Relaxed structures from a DFT study of P on N's site next to a vacancy of N in GaN (P63mc)

They can include metastable forms, forms that only their symmetry keeps from distorting, and reference structures, such as a clean host or a free molecule. Many lattices were held, and may come from another functional. Learned potentials proposed many of the starting structures, and made any amorphous part.

A supercell with the defect (78 Ga, 76 N and 1 P atoms, charge -1), relaxed in r2SCAN:
155
Lattice="11.1438 -2.7574 5.1846 -1.592 -8.2721 10.3692 6.3679 -5.5148 -10.3692" pbc="T T T"
N 7.955 -6.412 -8.44
Ga 6.382 -7.322 -7.755
N 4.763 -4.603 -5.853
N 6.425 -7.304 -5.8
N 9.496 -7.313 -5.798
N 12.695 -7.339 -5.799
Ga 6.393 -9.153 -5.171
Ga 9.536 -9.163 -5.165
Ga 4.829 -6.428 -5.146
Ga 11.087 -6.427 -5.14
Ga 7.961 -6.236 -5.124
N 6.316 -3.614 -3.35
N 6.362 -9.262 -3.236
N 9.568 -9.267 -3.229
N 12.737 -9.191 -3.222
N 15.92 -9.195 -3.237
N 4.93 -6.47 -3.188
N 10.988 -6.47 -3.185
Ga 7.962 -4.714 -3.155
N 3.198 -3.699 -3.235
Ga 4.773 -10.127 -2.601
Ga 7.962 -10.148 -2.6
Ga 11.158 -10.128 -2.586
Ga 14.334 -10.099 -2.576
Ga 12.646 -7.35 -2.584
Ga 15.879 -7.358 -2.612
Ga 4.824 -4.608 -2.605
Ga 6.642 -7.44 -2.514
Ga 9.282 -7.446 -2.51
P 7.961 -4.686 -0.865
N 4.749 -10.14 -0.651
N 6.355 -12.868 -0.648
N 7.967 -10.125 -0.641
N 11.189 -10.148 -0.632
N 14.364 -10.1 -0.619
N 9.607 -7.454 -0.553
N 3.185 -7.354 -0.636
N 6.317 -7.446 -0.556
N 12.737 -7.359 -0.633
N 4.702 -4.596 -0.641
N 11.22 -4.602 -0.645
N 3.173 -1.838 -0.646
Ga 4.74 -11.964 -0.027
Ga 7.963 -11.954 -0.027
Ga 11.166 -11.974 -0.001
Ga 14.343 -11.943 0.003
Ga 6.342 -9.263 0.013
Ga 9.595 -9.268 0.025
Ga 12.761 -9.195 0.011
Ga 4.778 -6.438 0.01
Ga 11.144 -6.445 0.01
Ga 14.331 -6.441 -0.005
Ga 3.141 -3.672 0.008
Ga 6.225 -3.607 0.032
Ga 1.584 -0.918 -0.013
Ga 7.965 -6.675 0.112
N 11.156 -11.959 1.949
N 4.722 -11.936 1.911
N 7.982 -11.934 1.912
N 3.165 -9.184 1.942
N 9.534 -14.708 1.951
N 14.335 -11.951 1.955
N 6.364 -9.21 1.96
N 9.586 -9.213 1.975
N 12.787 -9.205 1.966
N 7.961 -6.482 2.036
N 1.585 -6.428 1.955
N 4.767 -6.426 1.971
N 11.155 -6.441 1.97
N 3.17 -3.659 1.965
N 6.342 -3.664 1.978
N 9.567 -3.682 1.969
Ga 6.354 -12.821 2.495
Ga 9.556 -12.87 2.576
Ga 12.743 -12.871 2.592
Ga 4.757 -10.104 2.57
Ga 7.972 -10.103 2.579
Ga 11.183 -10.126 2.603
Ga 14.415 -10.108 2.597
Ga 6.342 -7.372 2.618
Ga 9.578 -7.375 2.623
Ga 12.751 -7.362 2.597
Ga 3.172 -7.349 2.594
Ga 1.584 -4.588 2.603
Ga 4.753 -4.59 2.614
Ga 7.952 -4.605 2.567
Ga 11.157 -4.608 2.602
Ga 3.156 -1.815 2.615
Ga 6.345 -1.825 2.617
N 6.367 -12.711 4.385
N 14.292 -15.637 4.542
N 9.561 -12.873 4.521
N 12.731 -12.872 4.543
N 1.622 -10.114 4.54
N 4.769 -10.049 4.507
N 7.978 -10.046 4.516
N 3.179 -7.336 4.545
N 1.594 -4.586 4.548
N 7.945 -4.589 4.533
N 11.137 -4.592 4.548
N 11.151 -10.115 4.554
N 12.71 -7.354 4.552
N 6.356 -7.339 4.564
N 9.558 -7.339 4.57
N 4.761 -4.579 4.56
Ga 4.742 -11.891 5.085
Ga 7.99 -11.888 5.088
Ga 12.706 -14.707 5.19
Ga 11.139 -11.956 5.188
Ga 14.321 -11.95 5.176
Ga 3.189 -9.172 5.185
Ga 6.371 -9.18 5.179
Ga 9.566 -9.176 5.194
Ga 12.74 -9.193 5.186
Ga 1.592 -6.42 5.185
Ga 4.766 -6.421 5.195
Ga 7.953 -6.424 5.184
Ga 11.14 -6.422 5.203
Ga 6.357 -3.67 5.194
Ga 9.538 -3.685 5.18
N 8.014 -11.883 7.022
N 12.675 -14.711 7.14
N 11.129 -11.962 7.138
N 3.184 -9.188 7.133
N 6.375 -9.189 7.133
N 9.563 -9.168 7.144
N 1.589 -6.467 7.135
N 4.788 -6.452 7.143
N 7.962 -6.421 7.142
N 11.15 -6.406 7.152
Ga 9.505 -12.88 7.763
Ga 12.721 -12.871 7.773
Ga 1.607 -10.128 7.769
Ga 4.782 -10.115 7.761
Ga 7.966 -10.11 7.764
Ga 11.137 -10.117 7.773
Ga -0.006 -7.369 7.767
Ga 3.19 -7.361 7.77
Ga 6.38 -7.36 7.777
Ga 9.559 -7.333 7.779
N 4.745 -10.064 9.723
N 8.002 -10.062 9.725
N 11.155 -10.107 9.729
N 6.392 -7.365 9.732
N 3.189 -7.347 9.721
N 9.579 -7.318 9.729
Ga 8.109 -11.881 10.395
Ga 11.189 -11.95 10.365
Ga 3.159 -9.172 10.368
Ga 6.373 -9.205 10.368
Ga 9.582 -9.152 10.367
N 11.153 -11.966 12.32
N 6.356 -9.2 12.325
N 9.541 -9.213 12.32
Ga 7.946 -10.117 12.964
